Relaxed structures: Fm-3m Ni(100) on Fm-3m Cu(110)

3 cells of Ni(100) on 2 of Cu(110), with [011] along [1-10]; the film is strained by +2.9% and −3.0% in the plane and +0.1% along its normal. The learned potential PET-MAD placed the film on the substrate, for up to three pairs of terminations. DFT then relaxed up to 6 Å on each side of the interface, with the rest of the substrate held and the rest of the film rigid, and the same atoms of each slab alone.

The interface (Cu20Ni21), relaxed in r2SCAN+rVV10:
41
Lattice="2.5239 0 0 0 7.1388 0 0 0 38.4" pbc="T T F"
Cu 1.266 1.783 7.569
Cu 1.266 5.352 7.569
Cu 0.004 3.568 8.704
Cu 0.004 7.137 8.704
Cu 1.267 1.785 10.001
Cu 1.267 5.354 10.001
Cu 0.001 0 11.236
Cu 0.001 3.569 11.236
Cu 1.262 1.785 12.475
Cu 1.262 5.354 12.475
Cu 2.521 3.575 13.752
Cu 2.521 7.13 13.752
Cu 1.259 1.782 14.957
Cu 1.252 5.35 14.988
Cu 2.511 3.713 16.306
Cu 2.511 6.984 16.305
Cu 1.241 1.777 17.29
Cu 1.243 5.344 18.011
Cu 2.501 0.317 18.725
Cu 2.501 3.231 18.726
Ni 1.238 1.772 20.364
Ni 1.238 4.202 20.492
Ni 1.238 6.48 20.491
Ni 2.5 0.591 22.134
Ni 2.5 2.949 22.135
Ni 2.5 5.34 22.205
Ni 1.238 1.77 23.877
Ni 1.238 4.141 23.895
Ni 1.238 6.538 23.895
Ni 2.5 0.58 25.622
Ni 2.5 2.96 25.622
Ni 2.5 5.339 25.622
Ni 1.238 1.77 27.357
Ni 1.238 4.149 27.357
Ni 1.238 6.529 27.357
Ni 2.5 0.58 29.093
Ni 2.5 2.96 29.093
Ni 2.5 5.339 29.093
Ni 1.238 1.77 30.828
Ni 1.238 4.149 30.828
Ni 1.238 6.529 30.828

The strained slab of Fm-3m Ni(100) alone (Ni21), relaxed in r2SCAN+rVV10:
21
Lattice="2.5239 0 0 0 7.1388 0 0 0 24" pbc="T T F"
Ni 1.235 1.776 6.854
Ni 1.235 4.156 6.854
Ni 1.235 6.535 6.854
Ni 2.497 0.586 8.528
Ni 2.497 2.966 8.528
Ni 2.497 5.346 8.528
Ni 1.235 1.776 10.273
Ni 1.235 4.156 10.273
Ni 1.235 6.535 10.273
Ni 2.497 0.586 12
Ni 2.497 2.966 12
Ni 2.497 5.346 12
Ni 1.235 1.776 13.735
Ni 1.235 4.156 13.735
Ni 1.235 6.535 13.735
Ni 2.497 0.586 15.471
Ni 2.497 2.966 15.471
Ni 2.497 5.346 15.471
Ni 1.235 1.776 17.206
Ni 1.235 4.156 17.206
Ni 1.235 6.535 17.206
